Relaxed point defects in SiS2 (I-42d)

Each is one defect in a periodic cell, named by the atoms that it adds and removes. Nearby atoms may have rearranged, and its site needn't be the most stable one. Unless it was free, the lattice is the bulk crystal's, which may come from another functional.

B in place of one Si atom (BS48Si23, charge +1), loosely relaxed in r2SCAN:
72
Lattice="0 0 14.4239 0 -18.4695 0 18.4695 0 0" pbc="T T T"
S 14.601 -1.58 0.087
S 1.849 -3.774 0.163
Si 0.282 -2.403 0.298
S 17.324 -18.173 1.04
S 0.834 -0.307 0.979
Si 18.221 -13.44 1.121
S 0.838 -11.621 1.106
S 0.992 -15.189 1.152
S 18.162 -6.534 1.214
Si 0.64 -4.711 1.71
S 17.658 -3.127 1.934
S 16.728 -9.641 2.262
S 1.998 -8.7 2.493
S 16.921 -13.116 2.754
Si 18.018 -11.265 2.772
Si 0.68 -7.12 3.024
S 1.739 -5.276 3.412
S 14.572 -7.464 3.751
S 3.94 -11.102 3.905
Si 16.313 -8.64 4.101
Si 2.217 -9.903 4.249
S 0.475 -11.079 4.676
S 17.972 -7.445 4.756
S 12.094 -9.766 5.012
S 6.352 -8.759 5.139
Si 13.863 -8.632 5.395
Si 4.637 -9.957 5.57
S 15.628 -9.803 5.739
S 2.833 -8.877 5.999
S 8.773 -11.037 6.123
S 9.768 -7.46 6.121
Si 11.432 -8.669 6.717
Si 7.11 -9.868 6.792
S 13.188 -7.497 7.063
S 5.399 -11.087 7.199
S 7.495 -5.368 7.55
S 11.002 -13.183 7.613
Si 9.854 -11.406 7.922
Si 8.685 -7.106 7.919
S 11.099 -9.767 8.512
S 7.5 -8.765 8.571
S 8.618 -15.583 8.806
S 9.77 -2.887 8.835
Si 9.791 -13.838 9.235
Si 8.63 -4.666 9.205
S 8.697 -12.042 9.597
S 9.795 -6.409 9.6
S 7.382 -0.587 9.8
S 10.902 -17.949 9.858
Si 9.689 -16.296 10.495
Si 8.606 -2.216 10.478
S 7.455 -3.968 10.848
S 10.855 -14.571 10.938
S 5.178 -16.854 11.161
S 13.015 -1.765 11.271
Si 6.969 -17.969 11.569
Si 11.274 -0.572 11.639
S 15.514 -17.887 12.282
S 8.545 -16.709 12.256
S 9.639 -1.776 12.297
S 2.718 -0.734 12.307
S 0.454 -16.552 12.682
Si 4.496 -18.041 12.769
Si 13.753 -0.538 12.831
S 17.791 -2 12.883
S 6.248 -0.651 13.243
S 12.008 -17.896 13.297
Si 1.897 -17.775 13.613
S 17.389 -14.023 13.664
Si 16.35 -0.676 13.749
B 0.151 -15.315 13.969
S 3.644 -16.9 14.39

B in place of one Si atom (BS96Si47, charge -1), relaxed in r2SCAN:
144
Lattice="18.4695 0 -14.4239 0 -18.4695 -14.4239 0 18.4695 -14.4239" pbc="T T T"
S 7.459 -0.475 -33.661
S 11.038 0.467 -33.665
Si 8.64 -2.139 -33.009
Si 9.89 2.142 -33.016
S 11.089 3.868 -32.625
S 13.144 -1.821 -32.242
Si 11.441 -0.617 -31.864
Si 7.105 0.634 -31.881
S 9.742 -1.78 -31.233
S 8.771 1.801 -31.232
S 15.638 0.526 -31.118
Si 4.628 0.686 -30.652
Si 13.93 -0.629 -30.629
S 6.372 -0.465 -30.207
S 12.139 0.513 -30.221
S 17.996 -1.765 -30.061
Si 16.4 -0.481 -29.375
Si 2.153 0.622 -29.418
S 14.662 -1.715 -28.977
S 3.867 1.834 -29.025
S 16.631 -14.608 -28.67
S 16.695 3.672 -28.69
Si 17.841 -16.324 -28.278
B 17.863 2.161 -28.281
S 16.818 0.63 -27.668
S 16.677 -17.998 -27.633
S 1.793 -0.486 -27.636
S 17.985 -6.351 -27.476
S 18.006 12.084 -27.5
Si 17.805 4.474 -27.123
Si 17.781 -13.85 -27.044
S 18.006 -2.849 -26.603
S 0.468 2.873 -26.605
S 18.002 15.575 -26.609
S 16.67 -9.709 -26.459
S 16.691 8.7 -26.474
Si 17.844 6.972 -25.866
Si 17.837 -11.377 -25.811
S 16.652 5.282 -25.464
S 16.628 -13.098 -25.422
S 1.839 -5.399 -25.428
S 14.606 -7.387 -25.067
S 3.862 7.401 -25.062
S 14.618 11.024 -25.085
Si 16.325 -8.595 -24.674
Si 16.337 9.798 -24.706
S 18.001 -7.446 -24.026
S 17.997 10.988 -24.048
S 12.103 -9.694 -23.881
S 6.355 -8.78 -23.891
S 12.109 8.747 -23.878
S 6.361 9.707 -23.876
Si 4.606 -9.948 -23.463
Si 13.872 9.893 -23.451
Si 13.851 -8.538 -23.444
Si 4.615 8.551 -23.436
S 15.593 -9.695 -23.002
S 2.861 -8.806 -23.02
S 15.603 8.726 -23.012
S 2.871 9.708 -22.999
S 8.764 -11.025 -22.853
S 9.702 -7.433 -22.85
S 8.762 7.444 -22.852
S 9.722 11.027 -22.852
Si 7.076 -9.871 -22.216
Si 11.378 -8.596 -22.206
Si 7.089 8.608 -22.204
Si 11.398 9.857 -22.211
S 5.371 -11.089 -21.827
S 13.094 -7.385 -21.82
S 5.372 7.4 -21.811
S 13.118 11.058 -21.828
S 11.082 -13.092 -21.45
S 7.378 -5.368 -21.455
S 11.071 5.365 -21.456
S 7.413 13.107 -21.454
Si 9.865 -11.381 -21.065
Si 8.59 -7.083 -21.067
Si 9.868 7.084 -21.067
Si 8.62 11.387 -21.067
S 11.024 -9.7 -20.421
S 7.432 -8.763 -20.429
S 11.029 8.76 -20.421
S 7.448 9.716 -20.421
S 8.785 -15.598 -20.264
S 9.676 -2.862 -20.265
S 8.752 2.87 -20.268
S 9.725 15.602 -20.269
Si 9.934 -13.851 -19.822
Si 8.525 -4.609 -19.826
Si 9.915 4.61 -19.834
Si 8.568 13.86 -19.829
S 8.771 -12.105 -19.39
S 9.685 -6.356 -19.391
S 8.764 6.362 -19.397
S 9.721 12.108 -19.394
S 7.418 -0.459 -19.231
S 11.013 0.473 -19.237
Si 8.572 -2.133 -18.591
Si 9.838 2.142 -18.586
S 7.372 -3.86 -18.203
S 11.057 3.858 -18.204
S 7.425 14.611 -18.199
S 5.381 -16.63 -17.85
S 13.084 -1.843 -17.847
S 5.354 1.881 -17.837
Si 11.363 -0.634 -17.456
Si 7.032 0.647 -17.44
S 9.693 -1.798 -16.808
S 8.743 1.786 -16.803
S 2.805 -0.36 -16.668
S 15.591 0.463 -16.665
S 2.881 17.999 -16.668
Si 13.842 -0.691 -16.226
Si 4.548 0.742 -16.199
S 6.306 -0.449 -15.783
S 12.099 0.464 -15.782
S 0.478 -16.681 -15.638
S 17.994 -1.799 -15.638
S 0.378 1.84 -15.494
Si 16.319 -0.637 -14.994
Si 2.058 0.722 -14.958
S 14.601 -1.844 -14.602
S 3.844 1.886 -14.573
S 1.821 -3.856 -14.254
S 1.84 14.59 -14.25
Si 0.635 -2.093 -13.863
Si 0.631 16.303 -13.854
S 1.862 -0.493 -13.205
S 0.466 -12.106 -13.062
S 0.482 6.293 -13.094
Si 0.675 -4.579 -12.635
Si 0.688 13.823 -12.624
S 0.457 2.75 -12.34
S 1.804 9.681 -12.056
S 1.785 -8.754 -12.034
Si 0.627 -7.061 -11.396
Si 0.636 11.34 -11.403
S 1.831 -5.358 -11.001
S 3.872 7.363 -10.66
Si 2.144 -9.854 -10.254
Si 2.132 8.554 -10.273
S 0.475 -11.029 -9.605
S 0.468 7.4 -9.641
